Relaxed structures: Ia-3 Gd2O3(110) on P42/mnm MgF2(100)

1 cell of Gd2O3(110) on 6 of MgF2(100), with [1-11] along [001]; the film is strained by +4.8% and −2.2% in the plane and −0.8% along its normal. The learned potential PET-MAD placed the film on the substrate, for up to three pairs of terminations. DFT then relaxed up to 6 Å on each side of the interface, with the rest of the substrate held and the rest of the film rigid, and the same atoms of each slab alone.

The strained slab of Ia-3 Gd2O3(110) alone (40 Gd and 60 O atoms), relaxed in r2SCAN+rVV10:
100
Lattice="-9.08 0 0 -3.0267 -9.1727 0 0 0 30.24" pbc="T T F"
O -9.438 -8.637 6.526
O -6.159 -6.999 6.516
Gd -2.799 -2.51 6.577
O -5.018 -2.542 6.712
O -9.692 -2.097 6.71
Gd -5.411 -4.851 6.795
Gd -8.427 -0.255 6.752
Gd -8.336 -6.697 6.941
O -3.057 -4.587 6.92
O -7.537 -4.539 6.872
O -3.28 -8.02 8.113
Gd -5.404 -0.893 8.133
O -3.057 -1.069 8.229
Gd -8.653 -3.4 8.355
Gd -5.558 -7.942 8.453
O -9.612 -5.522 8.452
O -7.627 -1.219 8.51
O -7.801 -7.819 8.792
Gd -2.714 -5.828 8.761
O -5.056 -5.681 8.817
O -7.59 -4.437 10.194
O -5.08 -1.985 10.167
Gd -8.766 -0.068 10.155
O -9.613 -2.298 10.284
Gd -8.74 -6.432 10.389
O -3.023 -4.225 10.429
Gd -2.736 -1.895 10.362
O -4.879 -8.828 10.512
O -10.954 -7.086 10.569
Gd -5.381 -4.269 10.6
O -7.961 -7.955 11.921
Gd -8.432 -3.183 12.006
O -7.823 -0.811 12.019
O -4.836 -5.95 12.115
Gd -2.554 -5.626 12.234
Gd -5.581 -1.04 12.235
O -9.354 -5.3 12.356
Gd -5.756 -8.068 12.464
O -6.226 -3.295 12.548
O -3.339 -1.267 12.45
Gd -8.812 -6.955 13.878
O -3.217 -4.188 13.926
O -9.288 -2.433 13.965
O -11.128 -7.012 14.051
Gd -5.415 -4.795 14.103
Gd -8.415 -0.187 14.127
O -4.556 -8.932 14.188
O -6.599 -6.801 14.276
O -6.096 -0.081 14.287
Gd -2.39 -2.036 14.351
O -9.123 -5.626 15.747
Gd -2.355 -5.444 15.742
O -6.337 -3.421 15.669
O -3.57 -0.89 15.922
Gd -5.582 -7.915 15.993
Gd -8.605 -3.334 15.993
O -4.564 -5.771 16.063
Gd -5.778 -1.222 16.242
O -8.09 -1.039 16.239
O -1.794 -3.241 16.317
Gd -5.741 -4.625 17.635
O -4.565 -9.033 17.711
O -11.118 -6.587 17.698
O -6.605 -6.904 17.799
O -9.11 -8.829 17.935
Gd -8.798 -6.478 17.86
Gd -2.716 -1.866 17.881
O -7.925 -4.229 18.021
Gd -11.43 -8.882 18.106
O -4.916 -2.477 18.059
O -1.908 -3.354 19.374
Gd -5.4 -7.775 19.473
O -4.788 -5.409 19.47
O -7.888 -1.378 19.604
Gd -2.558 -5.634 19.678
Gd -5.6 -1.045 19.691
O -3.322 -0.696 19.786
O -9.405 -5.83 19.945
Gd -8.823 -3.481 19.89
O -3.187 -7.897 20.024
Gd -2.802 -2.308 21.328
O -9.292 -8.765 21.39
O -6.316 -6.957 21.352
O -5.066 -2.432 21.437
Gd -5.401 -4.736 21.562
O -7.614 -4.34 21.647
O -3.093 -4.652 21.673
O -9.649 -2.242 21.734
Gd -8.44 -0.238 21.659
Gd -8.508 -6.584 21.945
O -3.083 -0.859 22.949
O -3.288 -7.907 23.006
Gd -5.344 -0.719 23.063
Gd -5.635 -7.849 23.219
Gd -8.599 -3.314 23.222
Gd -2.813 -5.878 23.414
O -9.74 -5.267 23.374
O -7.405 -1.499 23.368
O -4.971 -5.65 23.544
O -7.782 -7.857 23.609

The interface (96 F, 40 Gd, 48 Mg and 60 O atoms), relaxed in r2SCAN+rVV10:
244
Lattice="-9.08 0 0 -3.0267 -9.1727 0 0 0 50.4" pbc="T T F"
F -9.081 -7.535 6.848
F -6.054 -7.535 6.848
F -3.028 -7.535 6.848
F -9.081 -2.948 6.848
F -6.054 -2.948 6.848
F -3.028 -2.948 6.848
Mg -10.594 -6.936 7.83
Mg -7.567 -6.936 7.83
Mg -4.541 -6.936 7.83
Mg -7.567 -2.35 7.83
Mg -4.541 -2.35 7.83
Mg -1.514 -2.35 7.83
F -9.08 -5.865 8.677
F -6.054 -5.865 8.677
F -3.027 -5.865 8.677
F -9.08 -1.279 8.677
F -6.054 -1.279 8.677
F -3.027 -1.279 8.677
F -10.594 -8.22 9.29
F -7.567 -8.22 9.29
F -4.541 -8.22 9.29
F -7.567 -3.634 9.29
F -4.541 -3.634 9.29
F -1.514 -3.634 9.29
Mg -9.081 -9.17 10.168
Mg -6.054 -9.17 10.168
Mg -3.028 -9.17 10.168
Mg -9.081 -4.583 10.168
Mg -6.054 -4.583 10.168
Mg -3.028 -4.583 10.168
F -10.594 -5.513 11.056
F -7.567 -5.513 11.056
F -4.54 -5.513 11.056
F -7.567 -0.927 11.056
F -4.54 -0.927 11.056
F -1.514 -0.927 11.056
F -9.08 -7.798 11.577
F -6.053 -7.798 11.577
F -3.027 -7.798 11.577
F -9.08 -3.212 11.577
F -6.053 -3.212 11.577
F -3.027 -3.212 11.577
Mg -10.593 -6.88 12.477
Mg -7.567 -6.88 12.477
Mg -4.54 -6.88 12.477
Mg -7.567 -2.293 12.477
Mg -4.54 -2.293 12.477
Mg -1.513 -2.293 12.477
F -9.08 -5.975 13.382
F -6.053 -5.975 13.382
F -3.027 -5.975 13.382
F -9.08 -1.388 13.382
F -6.053 -1.388 13.382
F -3.027 -1.388 13.382
F -10.593 -8.268 13.866
F -7.567 -8.268 13.866
F -4.54 -8.268 13.866
F -7.567 -3.682 13.866
F -4.54 -3.682 13.866
F -1.513 -3.682 13.866
Mg -9.08 -4.586 14.77
Mg -6.053 -4.586 14.77
Mg -3.027 -4.586 14.77
Mg -6.053 0 14.77
Mg -3.027 0 14.77
Mg 0 0 14.77
F -10.593 -5.491 15.675
F -7.567 -5.491 15.675
F -4.54 -5.491 15.675
F -7.567 -0.905 15.675
F -4.54 -0.905 15.675
F -1.513 -0.905 15.675
F -9.08 -7.784 16.159
F -6.053 -7.784 16.159
F -3.027 -7.784 16.159
F -9.08 -3.198 16.159
F -6.053 -3.198 16.159
F -3.027 -3.198 16.159
Mg -10.593 -6.88 17.064
Mg -7.567 -6.88 17.064
Mg -4.54 -6.88 17.064
Mg -7.567 -2.293 17.064
Mg -4.54 -2.293 17.064
Mg -1.513 -2.293 17.064
F -9.08 -5.975 17.968
F -6.053 -5.975 17.968
F -3.027 -5.975 17.968
F -9.08 -1.388 17.968
F -6.053 -1.388 17.968
F -3.027 -1.388 17.968
F -10.593 -8.268 18.452
F -7.567 -8.268 18.452
F -4.54 -8.268 18.452
F -7.567 -3.682 18.452
F -4.54 -3.682 18.452
F -1.513 -3.682 18.452
Mg -9.08 -4.586 19.357
Mg -6.053 -4.586 19.357
Mg -3.027 -4.586 19.357
Mg -6.053 0 19.357
Mg -3.027 0 19.357
Mg 0 0 19.357
F -10.584 -5.553 20.213
F -7.562 -5.516 20.219
F -4.556 -5.501 20.243
F -4.529 -0.966 20.205
F -1.501 -0.935 20.231
F -7.586 -0.934 20.259
F -9.063 -7.855 20.817
F -6.055 -7.807 20.808
F -3.065 -7.822 20.795
F -2.983 -3.275 20.837
F -6.081 -3.248 20.799
F -9.066 -3.24 20.85
Mg -4.548 -2.341 21.631
Mg -10.621 -6.944 21.653
Mg -7.523 -6.809 21.662
Mg -4.576 -6.801 21.717
Mg -7.567 -2.273 21.742
Mg -1.453 -2.217 21.687
F -9.095 -5.92 22.402
F -3.005 -5.842 22.403
F -6.02 -1.284 22.406
F -3.033 -1.326 22.402
F -6.082 -5.839 22.629
F -9.046 -1.291 22.668
F -7.591 -8.079 23.157
F -4.588 -8.029 23.184
F -1.469 -3.488 23.21
F -10.599 -8.149 23.288
F -7.556 -3.529 23.282
F -4.557 -3.494 23.255
Mg -3.037 -0.004 23.739
Mg -9.079 -4.667 23.784
Mg -3.001 -4.542 23.797
Mg -6.025 -0.038 23.844
Mg -8.904 -0.07 24.473
F -10.616 -5.593 24.6
Mg -5.958 -4.39 24.577
F -4.527 -0.877 24.667
F -1.63 -0.609 24.823
F -7.24 -1.006 24.924
F -4.236 -5.35 24.957
F -7.784 -5.266 25.044
O -2.857 -8.543 26.354
O -6.077 -3.507 26.373
Gd -2.485 -6.335 26.694
O -2.864 -1.613 26.753
Gd -5.191 -8.664 26.939
O -7.38 -8.381 27.02
Gd -8.211 -3.989 27.009
Gd -4.976 -1.527 26.969
O -10.412 -4.365 27.054
O -4.478 -6.481 27.46
Gd -1.975 -2.677 28.409
O -10.553 -7.142 28.498
O -7.531 -5.368 28.488
Gd -5.321 -4.826 28.642
O -8.653 -2.543 28.607
Gd -8.343 -0.155 28.611
O -6.179 -0.625 28.739
Gd -8.332 -7.59 28.842
O -4.239 -2.842 28.774
O -1.541 -0.352 28.865
O -4.424 -6.138 30.277
O -1.648 -3.976 30.332
Gd -8.409 -4.141 30.352
O -7.167 -8.706 30.466
Gd -5.186 -1.672 30.532
Gd -2.14 -6.243 30.558
O -6.197 -3.806 30.614
O -11.701 -8.536 30.767
Gd -4.959 -8.343 30.799
O -8.941 -6.319 30.861
Gd -5.021 -4.95 32.187
O -8.724 -2.988 32.25
O -6.196 -0.541 32.263
Gd -8.046 -7.709 32.433
Gd -1.964 -3.097 32.412
O -4.157 -2.671 32.351
O -1.652 -0.746 32.487
O -5.846 -7.098 32.61
O -2.836 -5.346 32.573
Gd -8.412 -0.693 32.658
O -8.854 -6.206 33.989
O -5.965 -4.177 34.087
Gd -5.356 -1.806 34.075
O -2.899 -8.211 34.184
Gd -5.181 -8.536 34.302
Gd -8.207 -3.949 34.303
O -7.461 -8.861 34.425
Gd -11.059 -6.093 34.532
O -1.369 -3.721 34.519
O -7.563 -1.694 34.617
Gd -8.003 -7.206 35.946
O -4.501 -2.555 36.033
O -1.492 -0.8 35.995
O -5.686 -7.149 36.12
Gd -5.373 -4.802 36.195
Gd -8.373 -0.193 36.171
O -10.216 -7.36 36.344
O -3.179 -5.229 36.256
O -7.692 -4.908 36.356
Gd -2.319 -2.952 36.419
O -7.451 -1.567 37.737
Gd -5.38 -8.717 37.811
O -7.692 -8.536 37.816
O -10.219 -4.098 37.991
O -3.171 -8.39 38.132
Gd -2.153 -6.246 38.062
Gd -5.183 -1.655 38.061
O -5.698 -3.949 38.308
Gd -8.011 -3.767 38.31
O -2.914 -1.747 38.385
Gd -8.036 -0.395 39.65
O -5.706 -7.519 39.695
O -3.209 -5.122 39.716
Gd -8.032 -7.671 39.849
O -10.2 -7.24 39.808
O -7.72 -5.356 39.939
Gd -1.984 -3.128 39.893
Gd -5.423 -5.291 40.069
O -8.878 -2.534 40.053
O -5.852 -0.786 40.075
O -2.967 -8.687 41.43
O -2.779 -1.557 41.427
Gd -2.332 -6.336 41.512
O -5.961 -3.624 41.626
Gd -5.179 -8.494 41.77
O -1.432 -4.253 41.85
Gd -8.271 -3.961 41.84
O -7.419 -8.281 41.918
O -4.535 -6.231 42.102
Gd -5.019 -1.507 42.088
O -8.748 -2.34 43.195
O -10.52 -7.157 43.335
Gd -1.932 -2.416 43.251
O -7.436 -5.479 43.419
Gd -5.356 -4.712 43.374
Gd -8.393 -0.197 43.406
Gd -8.48 -7.499 43.599
O -4.037 -3.006 43.637
O -6.157 -0.434 43.603
O -1.546 -0.254 43.681

The strained slab of Ia-3 Gd2O3(110) alone (40 Gd and 60 O atoms), relaxed in r2SCAN+rVV10:
100
Lattice="-9.08 0 0 -3.0267 -9.1727 0 0 0 30.24" pbc="T T F"
O -2.759 -1.539 6.493
O -11.923 -8.67 6.574
Gd -2.37 -6.486 6.699
O -6.098 -3.346 6.712
Gd -5.131 -8.63 6.873
O -10.382 -4.47 6.874
Gd -8.17 -3.97 6.891
O -7.341 -8.367 7.031
Gd -4.896 -1.485 7.029
O -4.42 -6.322 7.16
Gd -1.927 -2.703 8.216
O -7.519 -5.362 8.387
O -10.533 -7.156 8.517
Gd -5.301 -4.738 8.494
O -8.675 -2.598 8.49
Gd -8.335 -0.222 8.615
O -4.12 -2.749 8.72
O -6.143 -0.613 8.732
Gd -8.306 -7.571 8.828
O -1.576 -0.369 8.809
O -4.405 -6.134 10.162
O -1.628 -3.95 10.226
Gd -8.386 -4.135 10.268
O -7.153 -8.683 10.435
Gd -2.135 -6.223 10.512
O -6.16 -3.781 10.516
Gd -5.137 -1.653 10.496
O -11.706 -8.515 10.748
Gd -4.944 -8.333 10.74
O -8.916 -6.289 10.814
Gd -5.005 -4.941 12.122
O -8.708 -2.979 12.184
O -6.181 -0.532 12.197
Gd -1.948 -3.087 12.347
O -4.141 -2.661 12.286
Gd -8.03 -7.699 12.368
O -1.636 -0.737 12.422
O -5.83 -7.089 12.545
O -2.821 -5.337 12.508
Gd -8.396 -0.683 12.593
O -8.838 -6.197 13.924
O -5.95 -4.168 14.022
Gd -5.34 -1.797 14.009
O -2.883 -8.202 14.118
Gd -5.166 -8.526 14.237
Gd -8.192 -3.94 14.238
O -7.445 -8.852 14.359
Gd -11.043 -6.084 14.467
O -1.354 -3.712 14.453
O -7.547 -1.685 14.551
Gd -7.987 -7.197 15.881
O -1.476 -0.791 15.929
O -4.485 -2.546 15.968
O -5.671 -7.14 16.055
Gd -5.358 -4.793 16.13
Gd -8.357 -0.184 16.106
O -3.163 -5.22 16.191
O -10.2 -7.351 16.279
O -7.676 -4.898 16.291
Gd -2.303 -2.943 16.354
Gd -5.364 -8.708 17.746
O -7.436 -1.558 17.672
O -7.677 -8.526 17.75
O -10.203 -4.089 17.925
Gd -2.138 -6.237 17.997
Gd -5.168 -1.645 17.996
O -3.155 -8.38 18.066
O -5.683 -3.94 18.242
Gd -7.995 -3.757 18.245
O -2.898 -1.738 18.32
O -5.691 -7.51 19.63
Gd -8.02 -0.386 19.584
O -10.185 -7.231 19.743
O -3.193 -5.112 19.651
Gd -8.017 -7.662 19.783
Gd -1.968 -3.119 19.827
O -7.705 -5.347 19.874
Gd -5.408 -5.281 20.004
O -8.863 -2.525 19.988
O -5.836 -0.777 20.009
O -2.951 -8.678 21.365
Gd -2.316 -6.327 21.446
O -2.764 -1.548 21.362
O -5.946 -3.615 21.561
Gd -5.163 -8.485 21.704
O -1.416 -4.243 21.784
Gd -8.255 -3.952 21.775
O -7.403 -8.272 21.852
O -4.519 -6.221 22.036
Gd -5.004 -1.498 22.023
O -8.732 -2.33 23.13
Gd -1.917 -2.407 23.186
O -10.505 -7.148 23.27
Gd -5.341 -4.703 23.309
Gd -8.377 -0.188 23.341
O -7.421 -5.47 23.353
Gd -8.464 -7.49 23.533
O -6.142 -0.425 23.538
O -4.022 -2.997 23.572
O -1.53 -0.245 23.615
